Relaxed surfaces of ScNiIn (Pmma)

Miller indices refer to the conventional cell with roughly a = 13.0 Å, b = 3.3 Å, c = 7.5 Å. A slab's termination, or an adsorbate's site, needn't be the most stable one. Unless it was free, the lattice is the bulk crystal's, which may come from another functional.

A (311) slab (24 In, 24 Ni and 24 Sc atoms), relaxed in r2SCAN:
72
Lattice="8.1589 0 0 4.1166 15.7696 0 0 0 23.8958" pbc="T T F"
In 4.589 9.051 7.542
In 3.357 4.522 7.788
In 8.609 6.801 7.752
Ni 2.979 7.081 7.834
Ni 6.708 1.58 8.041
Sc 8.424 3.652 8.02
Sc 6.715 11.392 8.131
Ni 9.228 12.252 8.067
Sc 10.73 14.699 8.138
In 1.007 0.619 8.31
In 7.599 14.322 8.314
Sc 9.722 9.631 8.449
Sc 5.686 6.427 8.517
Ni 7.05 8.776 8.541
In 3.656 11.815 8.507
Sc 4.049 1.693 8.711
Ni 5.741 3.688 8.74
Ni 5.134 13.858 9.003
Ni 1.657 5.333 9.623
Ni 9.305 15.536 10.125
Ni 7.98 10.431 10.197
In 3.189 7.411 10.268
Sc 6.853 1.837 10.421
Sc 9.341 12.743 10.441
In 1.769 2.821 10.578
In 7.362 4.876 10.571
Sc 5.43 9.593 10.558
Sc 8.202 7.841 10.75
Sc 4.329 4.578 10.888
In 6.381 12.511 10.875
In 11.771 14.663 10.942
Ni 5.706 6.96 11.101
Sc 6.753 15.57 11.067
Ni 4.237 1.862 11.25
Ni 3.873 12.086 11.217
In 10.417 10.037 11.482
In 1.784 5.557 12.414
Ni 7.964 13.732 12.646
Ni 8.328 3.509 12.679
Sc 5.448 0.024 12.829
Ni 6.495 8.634 12.795
In 0.43 0.931 12.954
In 5.82 3.083 13.021
Sc 7.872 11.017 13.007
Sc 3.999 7.754 13.146
Sc 6.771 6.001 13.338
In 4.839 10.719 13.325
In 10.432 12.773 13.318
Sc 2.86 2.851 13.455
Sc 5.348 13.757 13.475
In 9.012 8.184 13.628
Ni 4.221 5.163 13.699
Ni 2.896 0.059 13.771
Ni 10.544 10.261 14.272
Ni 7.067 1.737 14.893
Ni 6.46 11.907 15.156
Sc 8.152 13.901 15.185
In 8.545 3.78 15.389
Sc 2.479 5.964 15.447
Ni 5.151 6.818 15.355
Sc 6.515 9.167 15.379
In 4.602 1.273 15.582
In 11.194 14.975 15.586
Sc 1.471 0.895 15.757
Ni 2.973 3.343 15.829
Sc 5.486 4.202 15.765
Sc 3.777 11.943 15.876
Ni 5.493 14.014 15.854
Ni 9.222 8.513 16.062
In 3.592 8.794 16.144
In 8.844 11.073 16.107
In 7.612 6.543 16.354

A (311) slab with H added as an adsorbate (1 H, 24 In, 24 Ni and 24 Sc atoms), relaxed in r2SCAN with the first 36 atoms held:
73
Lattice="8.1589 0 0 -4.0422 15.7696 0 0 0 23.8958" pbc="T T F"
In 4.589 9.051 6.292
In 3.357 4.522 6.538
In 0.45 6.801 6.502
Ni 2.979 7.081 6.584
Ni 6.708 1.58 6.791
Sc 0.265 3.652 6.77
Ni 1.07 12.252 6.817
Sc -1.444 11.392 6.881
Sc 2.571 14.699 6.888
In 1.007 0.619 7.06
In -0.56 14.322 7.064
Sc 1.563 9.631 7.199
Sc 5.686 6.427 7.267
Ni -1.108 8.776 7.291
In 3.656 11.815 7.257
Sc 4.049 1.693 7.461
Ni 5.741 3.688 7.49
Ni -3.025 13.858 7.753
Ni 1.657 5.333 8.373
Ni -0.179 10.431 8.947
Ni 1.146 15.536 8.875
In 3.189 7.411 9.018
Sc 6.853 1.837 9.171
Sc 1.182 12.743 9.191
In 1.769 2.821 9.328
In -0.797 4.876 9.321
Sc 5.43 9.593 9.308
Sc 0.043 7.841 9.5
Sc 4.329 4.578 9.638
In -1.778 12.511 9.625
In 3.612 14.663 9.692
Sc -1.406 15.57 9.817
Ni 5.706 6.96 9.851
Ni 4.237 1.862 10
Ni 3.873 12.086 9.967
In 2.258 10.037 10.232
In 1.787 5.562 11.203
Ni 0.163 3.508 11.409
Ni -0.19 13.728 11.39
Sc 5.449 0.031 11.573
Ni -1.653 8.642 11.555
In 0.431 0.938 11.707
In 5.813 3.098 11.78
Sc -0.273 11.027 11.755
Sc 4.008 7.773 11.889
Sc -1.372 6.005 12.072
In 4.851 10.728 12.08
In 2.278 12.793 12.071
Sc 2.852 2.857 12.231
Sc -2.807 13.764 12.219
Ni 4.234 5.206 12.403
In 0.869 8.188 12.385
Ni 2.906 0.06 12.478
Ni 2.39 10.286 13.012
Ni 7.071 1.774 13.637
Ni -1.683 11.942 13.889
Sc 0.005 13.946 13.933
Ni 5.23 6.885 14.037
In 0.41 3.805 14.106
Sc -1.599 9.217 14.136
In 4.601 1.308 14.305
Sc 2.589 5.953 14.3
In 3.068 15.024 14.333
Sc 1.535 0.963 14.484
Sc 5.443 4.267 14.539
Sc 3.792 11.982 14.625
Ni -2.648 14.035 14.596
Ni 2.98 3.386 14.704
Ni 1.117 8.583 14.805
In 3.64 8.832 14.864
In 0.705 11.13 14.854
In -0.471 6.587 15.05
H 3.636 4.607 15.576

A (311) slab with H added as an adsorbate (1 H, 24 In, 24 Ni and 24 Sc atoms), relaxed in r2SCAN with the first 36 atoms held:
73
Lattice="8.1589 0 0 -4.0422 15.7696 0 0 0 23.8958" pbc="T T F"
In 4.589 9.051 6.292
In 3.357 4.522 6.538
In 0.45 6.801 6.502
Ni 2.979 7.081 6.584
Ni 6.708 1.58 6.791
Sc 0.265 3.652 6.77
Ni 1.07 12.252 6.817
Sc -1.444 11.392 6.881
Sc 2.571 14.699 6.888
In 1.007 0.619 7.06
In -0.56 14.322 7.064
Sc 1.563 9.631 7.199
Sc 5.686 6.427 7.267
Ni -1.108 8.776 7.291
In 3.656 11.815 7.257
Sc 4.049 1.693 7.461
Ni 5.741 3.688 7.49
Ni -3.025 13.858 7.753
Ni 1.657 5.333 8.373
Ni -0.179 10.431 8.947
Ni 1.146 15.536 8.875
In 3.189 7.411 9.018
Sc 6.853 1.837 9.171
Sc 1.182 12.743 9.191
In 1.769 2.821 9.328
In -0.797 4.876 9.321
Sc 5.43 9.593 9.308
Sc 0.043 7.841 9.5
Sc 4.329 4.578 9.638
In -1.778 12.511 9.625
In 3.612 14.663 9.692
Sc -1.406 15.57 9.817
Ni 5.706 6.96 9.851
Ni 4.237 1.862 10
Ni 3.873 12.086 9.967
In 2.258 10.037 10.232
In 1.79 5.557 11.173
Ni 0.171 3.501 11.41
Ni -0.202 13.731 11.41
Ni -1.646 8.629 11.521
Sc 5.425 0.04 11.597
In 0.431 0.923 11.719
In 5.818 3.103 11.763
Sc -0.275 11.015 11.755
Sc 4.011 7.763 11.892
Sc -1.387 6.013 12.088
In 4.877 10.721 12.086
In 2.276 12.785 12.076
Sc 2.867 2.841 12.197
Sc -2.796 13.741 12.225
In 0.864 8.185 12.374
Ni 4.218 5.169 12.457
Ni 2.872 0.032 12.592
Ni 2.428 10.247 12.973
Ni 7.043 1.77 13.626
Ni -1.692 11.897 13.978
Sc -0.006 13.89 13.958
In 0.385 3.817 14.093
Ni 5.161 6.825 14.103
Sc -1.608 9.162 14.103
Sc 2.488 5.994 14.21
In 4.586 1.293 14.337
In 3.064 15.001 14.291
Sc 1.445 0.978 14.539
Sc 5.494 4.209 14.514
Ni 2.973 3.381 14.569
Sc 3.793 11.972 14.628
Ni -2.66 14.076 14.607
Ni 1.109 8.486 14.809
In 0.748 11.054 14.796
In 3.629 8.83 14.885
In -0.535 6.547 15.108
H -2.376 12.612 15.299

A (311) slab with H added as an adsorbate (1 H, 24 In, 24 Ni and 24 Sc atoms), relaxed in r2SCAN with the first 36 atoms held:
73
Lattice="8.1589 0 0 -4.0422 15.7696 0 0 0 23.8958" pbc="T T F"
In 4.589 9.051 6.292
In 3.357 4.522 6.538
In 0.45 6.801 6.502
Ni 2.979 7.081 6.584
Ni 6.708 1.58 6.791
Sc 0.265 3.652 6.77
Ni 1.07 12.252 6.817
Sc -1.444 11.392 6.881
Sc 2.571 14.699 6.888
In 1.007 0.619 7.06
In -0.56 14.322 7.064
Sc 1.563 9.631 7.199
Sc 5.686 6.427 7.267
Ni -1.108 8.776 7.291
In 3.656 11.815 7.257
Sc 4.049 1.693 7.461
Ni 5.741 3.688 7.49
Ni -3.025 13.858 7.753
Ni 1.657 5.333 8.373
Ni -0.179 10.431 8.947
Ni 1.146 15.536 8.875
In 3.189 7.411 9.018
Sc 6.853 1.837 9.171
Sc 1.182 12.743 9.191
In 1.769 2.821 9.328
In -0.797 4.876 9.321
Sc 5.43 9.593 9.308
Sc 0.043 7.841 9.5
Sc 4.329 4.578 9.638
In -1.778 12.511 9.625
In 3.612 14.663 9.692
Sc -1.406 15.57 9.817
Ni 5.706 6.96 9.851
Ni 4.237 1.862 10
Ni 3.873 12.086 9.967
In 2.258 10.037 10.232
In 1.79 5.556 11.18
Ni 0.161 3.49 11.393
Ni -0.194 13.738 11.388
Ni -1.664 8.637 11.544
Sc 5.451 0.034 11.59
In 0.42 0.923 11.715
In 5.823 3.073 11.793
Sc -0.286 11.022 11.755
Sc 4.002 7.755 11.9
Sc -1.397 6.006 12.084
In 4.843 10.718 12.079
In 2.278 12.778 12.067
Sc 2.864 2.84 12.177
Sc -2.806 13.756 12.215
In 0.853 8.178 12.373
Ni 2.891 0.074 12.518
Ni 4.22 5.157 12.471
Ni 2.386 10.259 13.017
Ni 7.114 1.791 13.716
Ni -1.688 11.924 13.901
Sc -0.001 13.931 13.928
In 0.462 3.904 13.991
Ni 5.177 6.834 14.11
Sc -1.62 9.187 14.132
In 4.584 1.292 14.306
Sc 2.541 6.022 14.255
In 3.038 14.96 14.287
Sc 1.475 0.946 14.51
Ni 3.012 3.399 14.536
Sc 5.515 4.234 14.522
Sc 3.812 11.959 14.628
Ni -2.646 14.053 14.584
Ni 1.113 8.546 14.791
In 0.703 11.101 14.844
In 3.641 8.844 14.899
H -0.387 1.997 15.083
In -0.517 6.584 15.109
